Relaxed structures from a DFT study of Zn at the Σ9 (114)[1-10] symmetric tilt grain boundary in bcc Mo

They can include metastable forms and reference structures, such as a clean host or a free molecule. Learned potentials proposed many of the starting structures, and made any amorphous part.

A bicrystal and its third vector (Mo143Zn), relaxed in r2SCAN:
144
Lattice="8.9117 0 0 0 9.4523 0.0076 0 0.0219 27.2215" pbc="T T T"
Mo 1.114 3.704 0.086
Mo 5.57 3.696 0.085
Mo 3.34 8.424 0.086
Mo 7.8 8.424 0.086
Mo 1.114 1.071 0.287
Mo 5.57 1.068 0.282
Mo 3.342 5.792 0.28
Mo 7.798 5.792 0.28
Mo 3.343 3.187 1.467
Mo 7.797 3.187 1.467
Mo 1.114 7.911 1.464
Mo 5.57 7.912 1.462
Mo 3.342 0.623 2.088
Mo 7.798 0.623 2.088
Mo 1.114 5.347 2.095
Mo 5.57 5.349 2.086
Mo 1.114 2.661 2.862
Mo 5.57 2.66 2.865
Mo 3.341 7.385 2.865
Mo 7.799 7.385 2.865
Mo 1.114 0.062 3.557
Mo 5.57 0.062 3.555
Mo 3.342 4.787 3.555
Mo 7.798 4.787 3.555
Mo 1.114 6.858 4.347
Mo 5.57 6.856 4.347
Mo 3.342 2.129 4.351
Mo 7.798 2.129 4.351
Mo 5.57 4.255 5.048
Mo 3.342 8.981 5.049
Mo 7.798 8.981 5.049
Mo 1.114 4.254 5.055
Mo 1.114 1.626 5.815
Mo 5.57 1.623 5.814
Mo 3.342 6.35 5.817
Mo 7.798 6.35 5.818
Mo 3.343 3.737 6.529
Mo 7.797 3.737 6.529
Mo 1.114 8.464 6.528
Mo 5.57 8.466 6.525
Mo 3.338 1.094 7.327
Mo 7.802 1.094 7.327
Mo 1.114 5.816 7.321
Mo 5.57 5.82 7.319
Mo 1.114 3.204 8.046
Mo 5.57 3.209 8.02
Mo 3.34 7.934 8.027
Mo 7.8 7.934 8.027
Mo 1.114 0.583 8.783
Mo 5.57 0.586 8.785
Mo 3.34 5.304 8.79
Mo 7.8 5.303 8.79
Mo 3.335 2.7 9.507
Mo 7.805 2.7 9.507
Mo 1.114 7.426 9.489
Mo 5.57 7.428 9.483
Mo 3.343 0.036 10.293
Mo 7.797 0.036 10.293
Mo 1.114 4.762 10.295
Mo 5.57 4.769 10.284
Mo 1.114 2.146 11.047
Mo 5.57 2.18 10.959
Mo 3.343 6.897 10.983
Mo 7.797 6.897 10.983
Mo 3.343 4.198 11.74
Mo 7.797 4.198 11.74
Mo 1.114 8.931 11.715
Mo 5.57 8.927 11.696
Mo 3.356 1.645 12.38
Mo 7.784 1.645 12.38
Mo 1.114 6.398 12.363
Mo 5.57 6.399 12.353
Zn 1.114 1.116 13.699
Mo 5.57 1.075 13.697
Mo 3.343 5.804 13.703
Mo 7.797 5.804 13.703
Mo 5.57 3.708 13.822
Mo 1.114 3.778 13.769
Mo 3.25 8.495 13.92
Mo 7.89 8.495 13.92
Mo 3.35 1.57 15.036
Mo 7.79 1.57 15.036
Mo 1.114 6.308 15.074
Mo 5.57 6.34 15.058
Mo 3.349 4.149 15.663
Mo 7.791 4.149 15.663
Mo 1.114 8.879 15.666
Mo 5.57 8.882 15.692
Mo 1.114 2.101 16.373
Mo 3.341 6.844 16.444
Mo 7.799 6.844 16.444
Mo 5.57 2.122 16.463
Mo 1.114 4.709 17.138
Mo 5.57 4.71 17.133
Mo 3.345 9.44 17.144
Mo 7.795 9.44 17.144
Mo 3.336 2.643 17.922
Mo 7.804 2.643 17.922
Mo 1.114 7.358 17.945
Mo 5.57 7.368 17.942
Mo 1.114 0.521 18.632
Mo 5.57 0.523 18.633
Mo 3.338 5.241 18.633
Mo 7.802 5.241 18.633
Mo 1.114 3.14 19.377
Mo 5.57 3.147 19.4
Mo 3.341 7.875 19.398
Mo 7.799 7.875 19.398
Mo 3.338 1.039 20.108
Mo 7.802 1.039 20.108
Mo 1.114 5.758 20.113
Mo 5.57 5.762 20.108
Mo 3.344 3.679 20.903
Mo 7.797 3.679 20.903
Mo 1.114 8.403 20.901
Mo 5.57 8.41 20.903
Mo 1.114 1.568 21.61
Mo 5.57 1.565 21.612
Mo 3.344 6.292 21.612
Mo 7.797 6.292 21.612
Mo 1.114 4.19 22.359
Mo 5.57 4.189 22.367
Mo 3.34 8.917 22.366
Mo 7.8 8.917 22.366
Mo 3.341 2.068 23.082
Mo 7.799 2.068 23.082
Mo 1.114 6.797 23.085
Mo 5.57 6.795 23.082
Mo 3.342 4.731 23.869
Mo 7.798 4.731 23.869
Mo 1.114 9.457 23.867
Mo 5.57 9.458 23.87
Mo 1.114 2.608 24.577
Mo 5.57 2.606 24.577
Mo 3.341 7.332 24.578
Mo 7.799 7.332 24.578
Mo 3.342 0.579 25.294
Mo 7.798 0.579 25.294
Mo 1.114 5.303 25.291
Mo 5.57 5.304 25.295
Mo 3.342 3.126 25.963
Mo 7.798 3.126 25.963
Mo 1.114 7.855 25.962
Mo 5.57 7.853 25.964
